Relaxed structures: amorphous SiO2/HfO2 with an oxide layer of 75% Mo and 25% Ra

Each slab has the added oxide between SiO2 below and HfO2 above. Learned potentials melted, quenched and relaxed it. DFT then relaxed only its middle, for up to 12 steps.

A slab (Hf24Mo6O116Ra2Si24), relaxed in r2SCAN:
172
Lattice="10.5 0 0 0 10.5 0 0 0 31" pbc="T T F"
O 4.412 6.795 5.445
O 7.144 5.593 5.546
O 6.762 8.245 5.584
O 9.366 8.758 5.593
O 7.743 0.365 5.779
O 1.712 7.989 5.775
O 9.973 4.476 6.027
O 1.966 5.513 5.981
Si 6.051 6.814 5.96
Si 2.872 6.86 6.165
Si 7.913 9.271 6.174
O 7.751 3.126 6.324
Si 8.308 4.665 6.35
Si 0.274 8.526 6.413
O 5.55 1.588 6.455
Si 7.18 1.645 6.654
Si 0.908 4.649 6.887
O 0.64 10.018 6.904
O 3.124 0.401 7.005
O 1.903 3.441 7.41
Si 4.538 0.977 7.572
O 5.881 6.712 7.572
O 10.245 7.582 7.613
O 8.402 5.485 7.747
O 3.268 7.054 7.743
O 7.734 9.245 7.822
Si 1.796 0.036 7.875
O 4.245 4.676 7.947
O 7.498 1.3 8.232
O 0.429 5.288 8.319
Si 4.544 6.226 8.33
Si 3.195 3.532 8.422
Si 9.655 6.299 8.398
O 5.365 10.351 8.423
O 4.045 2.17 8.53
O 1.057 1.199 8.77
Si 6.973 10.341 8.781
O 2.264 9.379 8.921
O 2.653 3.861 9.898
O 4.809 6.484 9.874
O 9.201 6.669 9.872
O 9.75 0.166 10.19
Si 0.583 1.079 10.307
O 7.208 10.221 10.364
Si 1.969 9.143 10.535
O 0.616 8.359 11.013
O 1.793 0.213 11.107
Si 5.461 5.87 11.229
O 7.046 5.997 11.174
Si 8.638 5.96 11.187
O 0.202 2.318 11.264
O 3.149 8.372 11.294
Si 8.537 10.473 11.255
Si 3.18 4.223 11.383
O 4.827 4.377 11.375
O 9.151 4.543 11.702
O 2.594 5.715 11.721
O 8.84 9.172 12.13
O 8.551 1.238 12.268
Si 3.295 7.074 12.292
O 2.693 3.067 12.374
O 4.891 6.802 12.416
O 9.4 6.798 12.417
Si 10.162 8.275 12.355
Si 9.94 1.98 12.716
O 4.563 0.962 13.184
Hf 2.529 1.374 13.366
O 0.533 1.121 13.531
Mo 9.513 5 13.639
O 2.695 7.345 13.735
O 0.431 8.557 13.697
O 9.583 3.135 13.787
O 5.932 3.142 14.339
O 0.434 5.582 14.361
O 8.191 5.501 14.547
O 2.518 10.093 14.624
Mo 5.107 1.741 14.728
O 3.303 2.183 14.997
Mo 1.947 8.486 15.023
O 6.369 0.412 15.269
O 3.156 7.92 16.168
O 0.667 8.526 16.311
O 8.138 3.52 16.718
Si 5.926 0.17 16.838
O 5.037 1.552 16.9
O 9.331 6.189 17.15
O 4.942 9.445 17.057
O 1.41 5.774 17.202
Ra 9.998 1.229 17.347
O 2.779 3.335 17.719
O 4.288 5.937 17.713
O 7.302 10.379 17.676
Mo 8.762 4.646 17.856
Hf 0.208 7.443 18.016
Mo 2.739 5.064 18.086
Hf 4.209 7.95 18.064
O 9.227 8.79 18.088
O 2.071 0.513 18.439
O 6.733 7.721 18.411
O 10.149 3.822 18.455
Si 7.704 9.004 18.516
Hf 3.7 1.647 18.658
O 2.224 7.839 18.701
O 5.034 3.397 19.232
O 7.543 5.112 19.201
O 5.16 0.502 19.397
O 7.552 2.297 19.587
O 2.47 5.339 19.793
O 0.054 6.38 19.883
O 4.812 8.022 20.004
O 10.348 1.65 20.052
O 7.636 9.39 20.138
Mo 6.475 3.644 20.225
O 0.174 9.133 20.291
Hf 1.466 0.485 20.413
O 2.891 1.877 20.491
Hf 6.596 7.001 20.498
Hf 1.689 7.594 20.748
Hf 6.569 0.677 20.762
O 5.852 5.234 21.017
O 2.633 9.437 21.022
O 8.405 7.211 21.436
O 8.461 3.992 21.455
O 6.004 2.627 21.632
Hf 9.714 5.602 21.672
Hf 9.571 2.248 21.752
Hf 9.355 9.21 21.753
O 8.356 0.556 21.878
Ra 3.274 4.072 21.945
Hf 4.292 8.739 21.91
O 3.088 7.101 21.999
O 0.423 3.879 22.225
O 5.516 10.47 22.223
O 0.398 0.371 22.281
O 0.338 7.336 22.302
O 5.897 7.549 22.29
O 4.447 2.062 23.946
O 9.701 2.061 23.922
O 4.446 5.561 23.944
O 9.7 5.559 23.922
O 4.446 9.06 23.945
O 9.699 9.06 23.922
O 1.729 2.054 24.131
O 6.974 2.063 24.129
O 1.728 5.556 24.128
O 6.973 5.561 24.13
O 1.729 9.056 24.131
O 6.971 9.062 24.132
Hf 0.615 0.305 24.41
Hf 5.859 0.312 24.427
Hf 0.614 3.805 24.407
Hf 5.859 3.811 24.428
Hf 0.614 7.306 24.407
Hf 5.859 7.31 24.427
Hf 3.194 2.054 25.529
Hf 8.451 2.06 25.509
Hf 3.193 5.555 25.526
Hf 8.451 5.559 25.509
Hf 3.194 9.055 25.529
Hf 8.45 9.059 25.509
O 2.046 0.305 25.95
O 4.489 0.309 25.901
O 7.303 0.313 25.944
O 9.742 0.31 25.877
O 2.046 3.805 25.945
O 4.49 3.809 25.903
O 7.305 3.812 25.945
O 9.745 3.807 25.878
O 2.046 7.304 25.945
O 4.49 7.306 25.902
O 7.304 7.31 25.944
O 9.743 7.31 25.876

A slab (Hf24Mo6O116Ra2Si24), relaxed in r2SCAN:
172
Lattice="10.5 0 0 0 10.5 0 0 0 31" pbc="T T F"
O 4.008 6.889 5.448
O 0.987 2.714 5.586
O 1.86 5.415 5.574
O 1.375 8.033 5.632
O 0.278 0.039 5.779
O 5.607 4.732 5.819
O 6.736 7.254 5.833
Si 2.464 6.873 6.045
O 9.162 8.438 5.986
Si 5.41 6.345 6.142
O 5.872 1.86 6.169
Si 0.933 4.253 6.208
O 9.908 4.815 6.313
Si 0.179 8.973 6.285
Si 1.073 1.298 6.438
O 6.916 9.828 6.432
Si 6.163 3.413 6.636
Si 7.649 8.38 6.624
O 2.594 0.757 6.659
O 7.766 3.491 6.654
Si 6.219 0.589 7.166
Si 8.824 4.387 7.454
O 1.383 4.031 7.737
O 5.21 6.527 7.741
O 2.664 7.051 7.665
O 4.829 0.07 7.862
O 0.377 8.959 7.884
O 0.527 1.597 7.968
Si 3.307 0.58 8.114
O 5.564 3.476 8.136
O 8.032 5.595 8.134
O 7.77 8.082 8.234
O 7.292 1.156 8.278
Si 3.836 6.4 8.592
O 3.392 2.081 8.736
Si 0.557 3.048 8.716
O 9.531 3.603 8.694
O 3.46 4.846 8.715
Si 4.21 3.451 9
O 2.446 10.055 9.076
Si 7.836 6.793 9.209
Si 1.114 9.206 9.302
Si 7.594 0.723 9.836
O 3.998 7.189 9.963
O 1.155 7.742 10.033
O 9.179 6.74 10.076
O 1.146 3.264 10.193
O 8.494 9.909 10.201
O 6.589 6.754 10.281
O 0.45 10.209 10.379
O 8.357 1.984 10.537
O 6.209 0.257 10.594
O 4.557 3.5 10.576
Si 10.477 7.088 10.953
Si 5.176 7.052 11.064
Si 9.694 9.86 11.32
O 0.511 5.66 11.544
Si 0.953 4.076 11.599
O 5.19 8.53 11.8
O 9.964 8.346 11.913
Si 4.148 4.198 11.98
O 4.728 5.76 11.985
Si 6.003 9.951 11.995
Si 8.971 2.102 12.059
O 2.503 4.096 12.213
O 10.173 3.22 12.254
O 9.537 0.592 12.381
O 7.349 9.38 12.755
O 7.616 2.409 12.932
O 5.497 0.656 12.993
O 5.002 3.305 13.053
Si 6.075 2.14 13.431
O 8.534 7.164 14.365
Mo 7.49 8.499 14.427
O 6.221 2.151 15.06
O 5.955 7.882 15.191
O 1.992 5.726 15.364
O 5.107 5.216 15.565
O 8.165 9.543 15.593
O 10.472 1.067 15.883
O 0.829 8.17 15.909
O 3.607 8.213 16.149
O 3.79 0.82 16.232
O 7.915 4.23 16.306
Mo 5.054 6.641 16.504
Mo 1.887 6.971 16.535
Mo 7.128 2.758 16.57
Mo 3.952 9.848 17.123
O 8.308 1.582 17.194
Ra 3.251 3.5 17.361
O 3.619 6.251 17.527
Ra 8.946 7.494 17.492
Mo 10.211 1.169 17.557
O 6.295 6.465 17.717
O 5.935 2.932 17.836
O 5.566 9.738 17.849
O 0.854 2.499 17.94
O 0.895 6.291 17.863
O 0.053 10.002 18.099
O 2.73 9.829 18.312
O 9.667 1.499 19.577
O 2.044 4.452 19.709
O 7.318 8.045 19.68
O 7.11 1.012 19.795
O 4.597 1.136 19.787
O 4.738 4.516 19.751
O 7.239 4.531 19.782
O 10.013 4.567 19.841
O 2.036 7.88 19.812
O 10.041 7.9 19.805
O 4.809 7.96 19.844
O 1.723 1.004 20.007
Hf 6.047 2.778 20.138
Hf 6.089 6.263 20.108
Hf 0.959 9.586 20.071
Hf 6.036 9.764 20.09
Hf 0.768 2.828 20.177
Hf 0.874 6.18 20.154
Hf 3.336 1.016 21.338
Hf 8.602 1.058 21.269
Hf 3.442 4.484 21.326
Hf 8.644 4.537 21.315
Hf 3.46 7.946 21.328
Hf 8.674 8.043 21.309
O 7.542 6.317 21.537
O 7.545 9.762 21.521
O 2.284 2.805 21.608
O 7.515 2.779 21.571
O 2.312 6.189 21.604
O 2.355 9.674 21.556
O 10.095 9.835 21.606
O 4.848 9.788 21.739
O 4.828 2.799 21.78
O 10.042 2.762 21.794
O 4.86 6.222 21.763
O 10.085 6.273 21.784
O 3.692 1.018 23.447
O 8.942 1.021 23.435
O 3.692 4.517 23.447
O 8.946 4.523 23.432
O 3.688 8.025 23.447
O 8.942 8.032 23.433
O 0.974 1.022 23.638
O 6.22 1.019 23.641
O 0.974 4.519 23.634
O 6.22 4.522 23.633
O 0.971 8.024 23.64
O 6.218 8.022 23.634
Hf 5.107 2.77 23.927
Hf 10.359 2.77 23.918
Hf 5.106 6.271 23.927
Hf 10.361 6.271 23.916
Hf 5.103 9.771 23.93
Hf 10.357 9.774 23.92
Hf 2.443 1.019 25.033
Hf 7.697 1.02 25.023
Hf 2.443 4.517 25.031
Hf 7.696 4.522 25.017
Hf 2.442 8.02 25.033
Hf 7.695 8.022 25.019
O 3.74 2.766 25.403
O 6.551 2.774 25.448
O 8.991 2.772 25.389
O 1.298 6.268 25.449
O 3.741 6.269 25.403
O 6.552 6.273 25.447
O 8.993 6.274 25.386
O 3.739 9.77 25.408
O 8.991 9.774 25.396
O 1.296 2.771 25.454
O 1.296 9.772 25.454
O 6.55 9.769 25.452

A slab (Hf24Mo6O116Ra2Si24), relaxed in r2SCAN:
172
Lattice="10.5 0 0 0 10.5 0 0 0 31" pbc="T T F"
O 7.545 0.778 5.392
O 10.329 0.141 5.508
O 1.851 8.677 5.62
O 4.796 1.503 5.736
O 2.401 5.958 5.838
O 2.276 0.732 5.886
O 6.737 3.185 5.904
Si 8.825 0.057 6.12
Si 6.364 1.635 6.149
O 4.416 7.71 6.121
O 8.548 8.969 6.115
Si 1.202 10.078 6.213
O 6.147 5.694 6.316
Si 2.773 7.508 6.273
O 2.776 3.269 6.396
Si 3.366 1.736 6.503
Si 2.027 4.667 6.805
O 0.393 4.509 6.852
Si 6.69 4.343 7.016
O 9.346 6.672 7.056
Si 5.548 6.995 7.077
Si 8.456 7.984 7.381
O 8.212 4.478 7.559
O 6.854 7.806 7.589
O 8.913 0.657 7.652
O 6.475 1.238 7.731
Si 9.656 5.201 7.667
O 0.888 9.844 7.804
O 2.497 7.604 7.873
O 3.584 1.217 8.018
O 5.593 3.934 8.158
O 2.55 5.073 8.294
O 4.798 6.534 8.438
Si 7.773 1.135 8.714
O 9.142 8.653 8.685
Si 3.217 6.475 8.784
Si 0.05 9.358 9.106
O 10.115 5.268 9.215
Si 3.952 1.084 9.573
O 8.262 2.391 9.603
Si 5.375 3.71 9.741
O 7.298 0.011 9.772
O 5.141 2.123 9.979
O 0.872 8.273 9.971
O 4.631 10.159 10.016
O 10.177 0.08 10.116
O 2.548 1.394 10.314
O 3.138 6.806 10.345
O 6.713 4.29 10.411
O 4.131 4.327 10.57
Si 10.445 4.839 10.737
Si 6.105 9.988 10.708
O 1.052 3.628 10.806
Si 7.896 3.322 10.907
O 6.497 8.431 11.025
Si 1.728 2.258 11.418
O 9.146 4.172 11.398
O 0.222 6.244 11.519
Si 0.669 7.813 11.517
Si 10.128 0.057 11.751
Si 3.202 6.895 11.959
O 6.119 0.228 12.161
O 0.708 1.224 12.153
O 7.333 2.523 12.175
Si 3.767 4.106 12.161
O 10.286 8.992 12.194
O 8.746 0.428 12.449
O 2.865 2.8 12.446
O 2.032 7.898 12.375
O 7.25 6.088 12.491
O 2.951 5.425 12.559
O 4.553 7.475 12.614
Mo 6.41 7.551 12.675
Si 7.331 1.067 12.85
O 5.148 3.982 13
O 7.136 8.509 13.879
O 7.151 1.198 14.455
Mo 6.107 4.617 14.483
O 7.762 4.307 14.628
O 5.879 6.326 14.772
O 2.57 4.973 15.25
O 8.947 9.773 15.413
O 5.364 3.764 15.862
Mo 8.118 0.627 16.004
O 9.262 1.905 16.498
O 10.385 7.703 16.689
Ra 7.771 7.397 16.792
Mo 2.271 4.528 16.854
O 0.78 3.591 16.955
O 7.012 0.06 17.232
O 2.132 9.173 17.287
O 7.225 3.169 17.426
O 3.601 3.385 17.43
Mo 5.595 3.667 17.854
O 2.563 5.923 17.947
Mo 0.581 8.72 17.898
O 9.928 10.127 17.944
O 9.553 5.221 18.029
O 6.109 5.387 18.029
Hf 9.355 3.275 18.091
Ra 2.878 0.932 18.48
O 5.384 2.127 18.878
O 0.279 2.354 19.302
O 0.631 7.495 19.34
O 8.213 1.84 19.52
O 4.678 4.389 19.709
O 8.018 7.025 19.668
O 4.848 9.897 19.651
O 8.104 4.407 19.841
O 4.69 7.005 19.807
O 8.104 9.794 19.84
O 1.067 9.989 19.802
Hf 6.474 0.51 19.936
Hf 9.808 0.533 20.023
O 1.144 4.831 19.975
Hf 2.999 5.798 20.013
Hf 9.787 5.851 20.003
Hf 6.366 5.888 20.197
O 2.814 2.215 20.918
Hf 1.026 3.21 21.211
O 2.676 7.322 21.203
Hf 4.563 8.605 21.213
Hf 8.113 3.09 21.339
Hf 8.112 8.396 21.323
Hf 1.114 8.615 21.289
O 6.285 1.997 21.352
Hf 4.537 3.129 21.351
O 9.868 7.307 21.488
O 9.867 1.97 21.581
O 6.368 7.337 21.603
O 9.799 4.541 21.71
O 3.029 4.626 21.742
O 9.833 9.84 21.74
O 6.356 9.865 21.722
O 6.336 4.549 21.756
O 2.889 9.73 21.797
O 1.106 3.425 23.406
O 4.607 3.425 23.404
O 8.109 3.427 23.402
O 1.099 8.676 23.399
O 4.608 8.675 23.399
O 8.118 8.677 23.399
O 1.106 0.704 23.593
O 4.607 0.7 23.595
O 8.109 0.703 23.59
O 4.606 5.95 23.596
O 1.104 5.951 23.595
O 8.107 5.953 23.591
Hf 2.853 4.836 23.889
Hf 6.357 4.837 23.886
Hf 9.854 4.834 23.887
Hf 2.854 10.089 23.882
Hf 6.36 10.088 23.881
Hf 9.857 10.084 23.884
Hf 1.106 2.17 24.988
Hf 4.607 2.172 24.985
Hf 8.109 2.17 24.984
Hf 1.103 7.423 24.983
Hf 4.606 7.422 24.982
Hf 8.108 7.422 24.982
O 2.856 1.024 25.41
O 6.358 1.023 25.409
O 9.857 1.019 25.411
O 2.857 3.465 25.361
O 6.358 3.464 25.357
O 9.852 3.462 25.36
O 2.855 6.276 25.411
O 6.357 6.275 25.409
O 9.854 6.271 25.411
O 2.853 8.716 25.35
O 6.359 8.715 25.35
O 9.857 8.714 25.362

A slab (Hf24Mo6O116Ra2Si24), relaxed in r2SCAN:
172
Lattice="10.5 0 0 0 10.5 0 0 0 31" pbc="T T F"
O 3.939 5.173 5.523
O 6.318 6.711 5.5
O 8.316 8.392 5.678
O 9.181 1.003 5.82
O 1.421 1.264 5.754
O 1.202 4.577 5.818
O 3.978 0.631 5.954
O 8.992 4.563 6.016
O 10.44 6.802 6.026
O 5.67 9.144 5.986
O 0.269 9.429 5.954
O 6.534 1.057 6.178
Si 5.37 5.598 6.191
Si 0.126 0.5 6.337
O 6.305 4.277 6.348
Si 6.825 8.054 6.261
Si 2.709 4.539 6.41
Si 9.786 8.22 6.385
Si 10.389 5.257 6.499
Si 5.329 0.082 6.629
Si 2.78 1.459 6.623
O 3.137 3.019 6.708
Si 7.97 1.132 6.901
Si 7.769 4.099 7.006
O 8.038 2.604 7.536
O 4.993 6.322 7.592
O 2.613 5.385 7.795
O 0.086 0.824 7.949
O 7.034 8.044 7.89
O 9.595 8.329 8
O 8.042 10.459 8.013
O 2.591 0.856 8.124
O 10.423 5.112 8.133
O 5.168 0.045 8.252
O 7.86 4.992 8.356
Si 3.793 6.082 8.635
Si 8.206 8.943 8.579
Si 1.27 0.757 9.051
O 2.969 7.398 9.147
Si 9.235 4.966 9.225
O 1.548 9.719 9.615
Si 4.855 0.114 9.832
O 4.281 5.274 9.905
Si 2.663 8.626 10.138
O 9.44 3.69 10.216
O 9.116 6.235 10.235
O 8.317 8.997 10.182
O 1.298 1.743 10.338
O 4.166 9.239 10.32
O 3.815 1.212 10.428
O 6.29 0.453 10.474
O 6.564 6.149 10.941
Si 5.193 5.354 11.215
Si 2.522 1.408 11.403
O 5.425 3.785 11.522
Si 8.086 6.21 11.493
O 2.052 8.195 11.594
O 7.949 2.166 11.669
Si 8.964 3.408 11.759
Si 8.662 9.045 11.777
Si 6.908 0.949 11.885
O 10.208 9.378 12.117
O 8.316 4.818 12.315
O 2.009 0.201 12.354
O 3.106 2.584 12.364
O 4.433 6.121 12.427
O 8.315 7.555 12.355
O 7.705 10.162 12.479
Si 4.704 2.826 12.6
Si 1.268 9.248 12.58
O 5.609 1.478 12.739
O 10.166 3.087 12.813
O 4.437 8.885 13.41
Mo 4.461 7.278 13.911
O 4.838 3.652 13.99
O 1.241 5.196 14.068
O 1.383 8.782 14.139
Mo 0.44 3.742 14.412
O 7.585 2.599 14.498
O 5.934 7.08 14.753
O 1.598 2.618 15.021
O 3.067 7.018 15.052
Mo 6.191 3.267 15.212
O 10.213 7.28 15.585
O 9.867 4.149 15.799
Mo 1.359 7.684 15.77
O 7.754 10.437 15.974
O 6.612 4.686 16.16
O 5.333 2.204 16.334
O 9.864 1.562 16.945
O 1.509 9.008 16.963
O 4.011 4.547 17.08
O 1.725 6.503 17.223
Ra 7.72 7.267 17.183
Mo 8.241 0.882 17.298
Ra 2.494 1.167 17.267
O 7.633 2.736 17.513
Hf 9.557 3.609 17.815
Hf 5.636 3.741 18.049
O 6.26 0.62 18.245
Hf 2.608 4.874 18.348
O 1 3.377 18.526
O 8.764 10.217 18.535
O 9.195 5.359 18.551
O 3.844 2.954 18.848
O 6.228 5.422 18.801
O 9.912 7.976 18.92
Hf 1.329 7.988 18.951
O 6.048 8.568 19.04
O 3.692 6.148 19.363
O 3.856 10.057 19.354
Mo 5.83 10.159 19.647
O 9.205 2.698 19.653
O 1.006 9.926 19.726
O 1.12 6.159 19.831
O 6.125 2.79 20.001
Hf 9.492 6.199 20.397
O 7.807 7.31 20.363
Hf 9.505 9.684 20.42
Hf 0.672 2.806 20.626
Hf 6.176 6.271 20.641
O 7.345 10.443 20.628
O 2.393 4.128 20.736
O 2.305 1.56 20.756
Hf 4.066 2.786 20.786
O 2.344 8.125 20.8
Hf 2.757 10.096 21.014
Hf 7.773 2.92 21.06
O 7.725 4.812 21.073
Hf 2.9 6.204 21.147
O 4.719 0.814 21.314
O 10.066 1.011 21.333
O 10.225 4.415 21.378
O 4.785 4.66 21.395
O 4.81 7.596 21.387
O 10.086 8.014 21.391
O 1.12 2.711 22.961
O 6.37 2.712 22.963
O 1.12 6.221 22.959
O 6.37 6.217 22.963
O 1.122 9.719 22.96
O 6.371 9.718 22.963
O 3.843 2.722 23.157
O 9.092 2.723 23.157
O 3.843 6.221 23.158
O 9.092 6.221 23.155
O 3.843 9.72 23.156
O 9.094 9.72 23.156
Hf 4.959 0.971 23.446
Hf 10.209 0.971 23.444
Hf 4.957 4.472 23.449
Hf 10.206 4.473 23.446
Hf 4.958 7.972 23.446
Hf 10.209 7.971 23.444
Hf 2.372 2.718 24.545
Hf 7.623 2.719 24.547
Hf 2.372 6.22 24.545
Hf 7.623 6.22 24.547
Hf 2.372 9.72 24.545
Hf 7.624 9.719 24.547
O 1.079 0.971 24.917
O 6.33 0.972 24.919
O 1.08 4.472 24.915
O 6.33 4.47 24.921
O 1.079 7.972 24.917
O 6.33 7.974 24.919
O 3.52 0.97 24.97
O 8.771 0.97 24.969
O 3.52 4.47 24.973
O 8.771 4.472 24.973
O 3.52 7.97 24.971
O 8.772 7.969 24.971

A slab (Hf24Mo6O116Ra2Si24), relaxed in r2SCAN:
172
Lattice="10.5 0 0 0 10.5 0 0 0 31" pbc="T T F"
O 1.486 5.811 5.349
O 1.448 0.438 5.643
O 2.027 2.975 5.605
O 0.643 8.482 5.706
O 9.312 0.175 6.024
O 3.98 1.221 6.021
O 10.128 4.132 6.102
Si 1.259 4.335 6.063
O 6.756 0.891 6.186
Si 2.407 1.551 6.339
Si 1.515 7.2 6.258
O 5.111 9.277 6.267
Si 0.287 9.986 6.265
O 3.102 7.544 6.472
Si 5.26 0.381 6.591
Si 8.188 0.898 6.998
Si 4.492 8.036 7.15
O 8.543 2.497 7.325
O 7.865 5.227 7.279
O 5.612 6.841 7.346
Si 9.067 4.085 7.358
O 1.867 4.511 7.566
O 0.76 6.857 7.665
O 0.387 9.993 7.888
O 2.063 1.444 7.969
Si 6.961 6.324 8.144
O 5.217 0.581 8.192
O 8.077 10.421 8.343
Si 0.943 5.465 8.486
O 10.018 4.666 8.609
O 7.754 7.709 8.577
O 4.125 8.691 8.607
Si 0.948 0.635 8.89
Si 7.716 9.155 9.294
Si 4.861 9.972 9.3
O 6.519 5.29 9.369
O 10.247 1.542 9.534
O 1.757 5.409 9.9
O 6.246 9.397 9.912
O 8.203 3.265 10.031
O 1.708 10.401 10.12
O 5.531 2.9 10.253
Si 6.743 3.971 10.316
O 4.197 0.525 10.387
O 8.87 9.016 10.413
O 2.911 2.96 10.509
Si 9.613 2.628 10.606
Si 4.251 2.086 10.918
O 0.33 3.615 10.916
Si 1.841 4.116 10.906
O 1.466 7.867 11.067
O 7.295 7.11 11.27
Si 1.42 9.498 11.399
O 6.794 4.549 11.863
Si 9.033 9.371 11.961
O 9.283 2.135 12.097
O 0.037 9.952 12.073
O 2.15 4.592 12.438
O 7.994 10.479 12.384
O 4.31 2.103 12.547
Mo 7.483 6.087 12.591
Si 2.107 7.614 12.562
O 2.436 9.239 12.708
O 5.33 10.225 12.919
O 6.781 2.103 13.004
Si 8.23 1.423 13.069
O 3.354 6.721 13.069
O 8.815 8.195 13.101
O 9.214 5.502 13.153
Si 5.442 1.218 13.38
O 0.912 7.039 13.503
O 6.455 6.626 13.848
O 0.782 1.97 14.239
Mo 2.5 5.228 14.164
Si 10.253 6.129 14.224
O 8.679 1.236 14.614
O 3.49 4.019 14.727
Si 8.983 8.552 14.736
Ra 4.781 8.668 14.685
O 0.753 4.961 14.825
O 10.273 9.512 14.863
O 5.594 1.119 15.062
Mo 0.419 0.744 15.347
O 9.445 7.062 15.276
O 7.681 9.229 15.368
O 2.882 6.442 15.633
O 1.974 0.222 15.896
Hf 7.232 0.661 16.058
O 6.326 4.719 16.07
O 10.143 1.156 16.957
O 7.91 2.338 17.059
O 3.312 8.588 17.121
O 10.169 3.912 17.273
Mo 2.934 6.938 17.473
Mo 5.916 4.844 17.696
O 4.236 5.612 17.733
O 6.759 10.271 17.761
O 1.276 6.583 17.851
Mo 9.267 2.794 18.132
O 5.802 3.131 18.253
O 6.951 6.213 18.284
Ra 1.444 10.17 18.617
O 10.462 1.964 19.372
O 8.325 3.867 19.397
O 3.067 7.482 19.463
O 8.018 1.303 19.748
Hf 6.904 10.044 19.701
O 2.696 1.674 19.755
O 0.176 4.774 19.849
O 0.339 8.149 19.846
O 2.74 4.735 19.932
O 8.053 8.306 19.879
O 5.79 4.861 20.08
Hf 6.537 2.815 20.207
Hf 1.267 6.445 20.155
O 5.482 8.61 20.191
O 5.509 0.932 20.301
Hf 1.446 3.177 20.269
Hf 6.591 6.82 20.258
Hf 3.838 1.353 21.336
Hf 3.829 8.143 21.294
Hf 9.493 8.425 21.313
O 10.467 10.22 21.319
Hf 9.303 1.272 21.376
Hf 9.278 4.713 21.358
Hf 4.133 4.807 21.388
O 5.084 3.018 21.599
O 10.446 3.01 21.702
O 7.837 6.303 21.699
O 10.348 6.49 21.668
O 5.103 6.607 21.68
O 3.053 9.982 21.693
O 7.842 3.076 21.812
O 2.555 6.566 21.825
O 7.903 10.102 21.775
O 2.627 3.053 21.905
O 3.798 1.275 23.48
O 9.045 1.285 23.468
O 3.802 4.778 23.477
O 9.047 4.782 23.471
O 3.802 8.27 23.483
O 9.049 8.279 23.472
O 1.271 1.27 23.664
O 6.518 1.285 23.672
O 1.272 4.77 23.666
O 6.52 4.787 23.677
O 1.276 8.269 23.671
O 6.52 8.282 23.675
Hf 2.388 3.022 23.957
Hf 7.633 3.034 23.956
Hf 2.39 6.518 23.961
Hf 7.635 6.534 23.961
Hf 2.388 10.021 23.962
Hf 7.633 10.034 23.955
Hf 5.05 1.28 25.065
Hf 10.298 1.273 25.052
Hf 5.049 4.78 25.067
Hf 10.299 4.77 25.055
Hf 5.051 8.277 25.07
Hf 10.3 8.271 25.056
O 3.755 3.03 25.434
O 9.006 3.03 25.428
O 3.752 6.522 25.443
O 9.004 6.528 25.434
O 3.752 10.027 25.441
O 9.002 10.034 25.426
O 0.947 3.019 25.479
O 6.198 3.031 25.487
O 0.945 6.517 25.48
O 6.197 6.534 25.493
O 0.943 10.02 25.479
O 6.195 10.031 25.485
